Relaxed crystal structures

Pt5Hg2Al (P4/mmm), relaxed in r2SCAN:
{"group": "P4/mmm", "cell": {"a": 4.063, "c": 7.865}, "sites": [["Pt", "1a", 0, 0, 0], ["Al", "1c", 0.5, 0.5, 0], ["Pt", "4i", 0, 0.5, 0.228], ["Hg", "1b", 0, 0, 0.5], ["Hg", "1d", 0.5, 0.5, 0.5]]}

LiRe2Al5 (P4/mmm), relaxed in r2SCAN:
{"group": "P4/mmm", "cell": {"a": 4.578, "c": 5.545}, "sites": [["Re", "1a", 0, 0, 0], ["Re", "1c", 0.5, 0.5, 0], ["Al", "4i", 0, 0.5, 0.2354], ["Li", "1b", 0, 0, 0.5], ["Al", "1d", 0.5, 0.5, 0.5]]}

LiReAl2 (P4/mmm), relaxed in r2SCAN:
{"group": "P4/mmm", "cell": {"a": 3.156, "c": 5.791}, "sites": [["Li", "1b", 0, 0, 0.5], ["Re", "1a", 0, 0, 0], ["Al", "2h", 0.5, 0.5, 0.2361]]}

Ti5AlPb2 (P4/mmm), relaxed in r2SCAN:
{"group": "P4/mmm", "cell": {"a": 4.275, "c": 8.34}, "sites": [["Ti", "1a", 0, 0, 0], ["Al", "1c", 0.5, 0.5, 0], ["Ti", "4i", 0, 0.5, 0.2264], ["Pb", "1b", 0, 0, 0.5], ["Pb", "1d", 0.5, 0.5, 0.5]]}

Li2TiTaAl4 (P4/mmm), relaxed in r2SCAN:
{"group": "P4/mmm", "cell": {"a": 4.174, "c": 7.014}, "sites": [["Ti", "1a", 0, 0, 0], ["Ta", "1c", 0.5, 0.5, 0], ["Al", "4i", 0, 0.5, 0.2675], ["Li", "1b", 0, 0, 0.5], ["Li", "1d", 0.5, 0.5, 0.5]]}

Li2CoNiAl4 (P4/mmm), relaxed in PBEsol:
{"group": "P4/mmm", "cell": {"a": 4.138, "c": 6.029}, "sites": [["Co", "1a", 0, 0, 0], ["Ni", "1c", 0.5, 0.5, 0], ["Al", "4i", 0, 0.5, 0.2253], ["Li", "1b", 0, 0, 0.5], ["Li", "1d", 0.5, 0.5, 0.5]]}

Li2WMoAl4 (P4/mmm), relaxed in r2SCAN:
{"group": "P4/mmm", "cell": {"a": 4.309, "c": 6.392}, "sites": [["Mo", "1a", 0, 0, 0], ["W", "1c", 0.5, 0.5, 0], ["Al", "4i", 0, 0.5, 0.2589], ["Li", "1b", 0, 0, 0.5], ["Li", "1d", 0.5, 0.5, 0.5]]}

Li2HfTiAl4 (P4/mmm), relaxed in r2SCAN:
{"group": "P4/mmm", "cell": {"a": 4.242, "c": 7.115}, "sites": [["Ti", "1a", 0, 0, 0], ["Hf", "1c", 0.5, 0.5, 0], ["Al", "4i", 0, 0.5, 0.2718], ["Li", "1b", 0, 0, 0.5], ["Li", "1d", 0.5, 0.5, 0.5]]}

Li2TiTaAl4 (P4/mmm), relaxed in PBEsol:
{"group": "P4/mmm", "cell": {"a": 4.152, "c": 7.044}, "sites": [["Ti", "1a", 0, 0, 0], ["Ta", "1c", 0.5, 0.5, 0], ["Al", "4i", 0, 0.5, 0.2652], ["Li", "1b", 0, 0, 0.5], ["Li", "1d", 0.5, 0.5, 0.5]]}

Na2TiTaAl4 (P4/mmm), relaxed in r2SCAN:
{"group": "P4/mmm", "cell": {"a": 4.039, "c": 9.225}, "sites": [["Ti", "1a", 0, 0, 0], ["Ta", "1c", 0.5, 0.5, 0], ["Al", "4i", 0, 0.5, 0.2172], ["Na", "1b", 0, 0, 0.5], ["Na", "1d", 0.5, 0.5, 0.5]]}

Li2TaAl5 (P4/mmm), relaxed in r2SCAN:
{"group": "P4/mmm", "cell": {"a": 3.888, "c": 8.473}, "sites": [["Al", "1a", 0, 0, 0], ["Ta", "1c", 0.5, 0.5, 0], ["Al", "4i", 0, 0.5, 0.247], ["Li", "1b", 0, 0, 0.5], ["Li", "1d", 0.5, 0.5, 0.5]]}

LiTiAl6 (P4/mmm), relaxed in r2SCAN:
{"group": "P4/mmm", "cell": {"a": 3.956, "c": 8.012}, "sites": [["Ti", "1a", 0, 0, 0], ["Al", "1c", 0.5, 0.5, 0], ["Al", "4i", 0, 0.5, 0.2509], ["Li", "1b", 0, 0, 0.5], ["Al", "1d", 0.5, 0.5, 0.5]]}
